Relaxed point defects in MnFe14Si (Cmmm)

Each is one defect in a periodic cell, named by the atoms that it adds and removes. Nearby atoms may have rearranged, and its site needn't be the most stable one. Unless it was free, the lattice is the bulk crystal's, which may come from another functional.

One interstitial Fe atom (Fe57Mn4Si4, net moment 153.7 μB), relaxed in r2SCAN with the lattice free:
65
Lattice="-5.8043 -8.2008 0.0007 -5.7958 8.1949 0.0002 5.8003 0.0023 -8.1035" pbc="T T T"
Fe -0.04 -6.087 -6.105
Fe 1.396 -4.063 -6.057
Fe -2.946 -2.019 -6.117
Fe -0.022 -2.007 -6.115
Fe 2.851 -2.004 -6.119
Fe 4.293 0.046 -6.063
Fe -4.412 0.111 -6.053
Fe 1.434 0.052 -6.056
Fe -2.924 2.092 -6.115
Fe -0.044 2.086 -6.109
Fe 2.876 2.082 -6.118
Fe 1.439 4.078 -6.073
Fe -0.012 6.183 -6.122
Fe -1.441 -4.052 -6.016
Fe -1.451 0.024 -5.999
Fe -1.513 4.157 -6.006
Fe -1.49 -6.11 -4.074
Fe -2.938 -4.06 -4.057
Fe -0.034 -4.06 -4.065
Fe -4.385 -2.013 -4.094
Fe -1.482 -2.005 -4.064
Fe 1.415 -2.01 -4.05
Fe -5.824 0.04 -4.068
Fe -2.938 0.041 -4.071
Fe -0.024 0.044 -4.076
Fe 2.863 0.044 -4.074
Fe -4.38 2.093 -4.069
Fe -1.485 2.088 -4.069
Fe 1.42 2.096 -4.076
Fe -2.934 4.138 -4.085
Fe -0.029 4.137 -4.078
Fe -1.477 6.193 -4.08
Fe -4.404 -4.065 -2.086
Fe -1.516 -4.04 -2.136
Fe -7.251 0.021 -2.145
Fe -4.366 0.049 -2.088
Fe -1.508 0.043 -2.082
Fe 1.389 0.114 -2.092
Fe -4.361 4.075 -2.07
Fe -1.436 4.146 -2.128
Fe -2.928 -6.106 -2.028
Fe -5.822 -2.01 -2.028
Fe -2.949 -2.006 -2.025
Fe -0.016 -2.014 -2.022
Fe -5.844 2.084 -2.036
Fe -2.924 2.078 -2.027
Fe -0.036 2.11 -2.039
Fe -2.941 6.179 -2.028
Fe -4.424 -6.225 -0.02
Mn -8.424 -4.161 -0.021
Si -5.811 -4.076 -0.02
Mn -2.965 -4.074 -0.02
Fe -7.277 -1.997 -0.02
Fe -4.389 -2.006 -0.02
Fe -1.49 -1.968 -0.021
Mn -10.157 -1.025 -0.02
Mn -5.8 0.075 -0.021
Si -3.003 0.073 -0.02
Fe -0.334 0.138 -0.02
Si -8.347 0.217 -0.02
Fe -7.263 2.118 -0.021
Fe -1.468 2.064 -0.02
Fe -4.37 2.223 -0.021
Si -6.179 4.031 -0.017
Fe -4.378 5.221 -0.02
